Relaxed surfaces of Y2CSe (P63/mmc)

Miller indices refer to the conventional cell with roughly a = 3.7 Å, c = 12.9 Å. A slab's termination, or an adsorbate's site, needn't be the most stable one. Unless it was free, the lattice is the bulk crystal's, which may come from another functional.

A (10-10) slab (8 C, 8 Se and 16 Y atoms), relaxed in r2SCAN:
32
Lattice="3.7657 0 0 0 13.2504 0 0 0 29.4318" pbc="T T F"
Se 1.883 3.313 7.646
Y 0 1.452 8.895
Y 0 5.173 8.895
C 1.883 0.229 10.027
C 1.883 6.397 10.027
Y 0 7.794 10.914
Y 0 12.082 10.914
Se 0 3.313 11.027
Se 1.883 9.938 11.645
Y 1.883 1.384 12.087
Y 1.883 5.241 12.087
C 0 0.004 13.125
C 0 6.621 13.125
Y 1.883 7.936 14.129
Y 1.883 11.94 14.129
Se 1.883 3.313 14.339
Se 0 9.938 15.093
Y 0 1.311 15.303
Y 0 5.315 15.303
C 1.883 6.63 16.307
C 1.883 13.246 16.307
Y 0 8.01 17.345
Y 0 11.866 17.345
Se 0 3.313 17.786
Se 1.883 9.938 18.405
Y 1.883 1.169 18.518
Y 1.883 5.457 18.518
C 0 6.854 19.405
C 0 13.022 19.405
Y 1.883 8.077 20.536
Y 1.883 11.799 20.536
Se 0 9.938 21.786

A (10-12) slab (8 C, 8 Se and 16 Y atoms), relaxed in r2SCAN:
32
Lattice="3.7657 0 0 0 14.7687 0 0 0 27.2022" pbc="T T F"
Y 0 3.683 7.916
Se 0 1.006 8.468
Y 1.883 13.462 9.006
C 1.883 4.234 9.184
C 0 11.991 9.464
Se 0 8.062 9.594
Y 1.883 10.197 9.69
Y 1.883 2.282 10.614
Y 0 5.326 10.68
Se 1.883 14.387 11.676
Y 0 12.111 11.828
C 0 3.047 12.123
C 1.883 10.438 12.181
Se 1.883 6.473 12.546
Y 0 8.791 12.49
Y 0 0.912 13.552
Y 1.883 3.775 13.651
Y 1.883 10.665 14.713
Se 0 12.982 14.656
C 0 9.018 15.021
C 1.883 1.64 15.079
Y 1.883 7.345 15.374
Se 0 5.069 15.526
Y 1.883 14.13 16.522
Y 0 2.405 16.588
Y 0 9.259 17.512
Se 1.883 11.394 17.608
C 1.883 7.464 17.738
C 0 0.453 18.018
Y 0 5.994 18.196
Se 1.883 3.681 18.734
Y 1.883 1.004 19.286

A (20-21) slab (14 C, 14 Se and 28 Y atoms), relaxed in r2SCAN with the first 25 atoms held:
56
Lattice="3.7657 0 0 1.8828 26.7008 0 0 0 28.814" pbc="T T F"
Y 1.883 13.806 12.021
C 3.766 5.779 12.128
Y 3.766 24.452 12.235
Y 1.883 17.744 12.505
Se 1.883 2.358 12.802
C 3.766 12.355 12.937
Se 1.883 22.351 13.072
Y 1.883 6.965 13.369
Y 3.766 0.257 13.639
C 3.766 18.93 13.746
Y 1.883 10.903 13.854
Y 3.766 4.194 14.124
Se 1.883 15.51 14.421
C 3.766 25.506 14.556
Se 3.766 8.801 14.69
Y 1.883 20.116 14.988
Y 3.766 13.408 15.257
C 1.883 5.381 15.365
Y 1.883 24.054 15.472
Y 3.766 17.346 15.742
Se 3.766 1.96 16.039
C 1.883 11.956 16.174
Se 3.766 21.952 16.309
Y 3.766 6.567 16.606
Y 3.766 26.559 16.876
Y 3.766 4.986 7.918
Se 1.883 16.333 7.882
Y 3.766 14.33 8.882
C 1.883 5.899 8.98
Se 3.766 2.626 9.354
Y 3.766 18.062 9.366
C 1.883 12.911 9.84
Y 3.766 7.248 10.232
Y 1.883 0.599 10.536
Y 3.766 11.462 10.589
C 1.883 19.161 10.624
Y 1.883 4.477 10.923
Se 1.883 9.201 11.126
Se 3.766 15.905 11.205
C 1.883 26.02 11.439
Y 3.766 20.379 11.777
C 1.883 18.743 16.846
Y 3.766 10.513 17.06
Y 1.883 3.906 17.376
C 1.883 25.066 17.598
Se 3.766 14.994 17.75
Se 1.883 8.384 17.861
Y 3.766 19.76 18.104
C 3.766 5.121 18.442
Y 1.883 12.996 18.461
Y 3.766 23.61 18.587
C 3.766 11.354 19.255
Se 1.883 21.62 19.551
Y 1.883 6.279 19.747
Y 1.883 10.043 20.176
Se 3.766 7.945 21.174

A (10-11) slab (8 C, 8 Se and 16 Y atoms), relaxed in r2SCAN with the first 15 atoms held:
32
Lattice="3.7657 0 0 1.8828 13.6459 0 0 0 29.076" pbc="T T F"
Se 1.883 8.351 11.926
C 3.766 4.874 12.19
Se 1.883 1.398 12.454
Y 1.883 12.858 13.035
Y 1.883 5.905 13.563
C 3.766 11.308 13.773
Y 3.766 3.064 13.983
Y 1.883 9.757 14.511
Se 3.766 7.571 15.093
C 1.883 4.095 15.357
Se 3.766 0.619 15.62
Y 3.766 12.079 16.202
Y 3.766 5.126 16.73
C 1.883 10.528 16.94
Y 1.883 2.285 17.15
Y 3.766 4.658 7.958
Se 3.766 2.109 9.045
C 1.883 5.44 9.132
Y 3.766 13.601 10.004
Y 3.766 6.578 10.549
C 1.883 12.2 10.755
Y 1.883 3.738 10.867
Y 3.766 10.613 11.438
Y 3.766 8.971 17.649
Se 1.883 6.79 18.189
C 3.766 3.513 18.371
Se 3.766 13.36 18.834
Y 1.883 11.281 19.344
Y 1.883 4.4 19.759
C 3.766 9.581 19.918
Y 1.883 8.118 20.686
Se 3.766 5.97 21.414
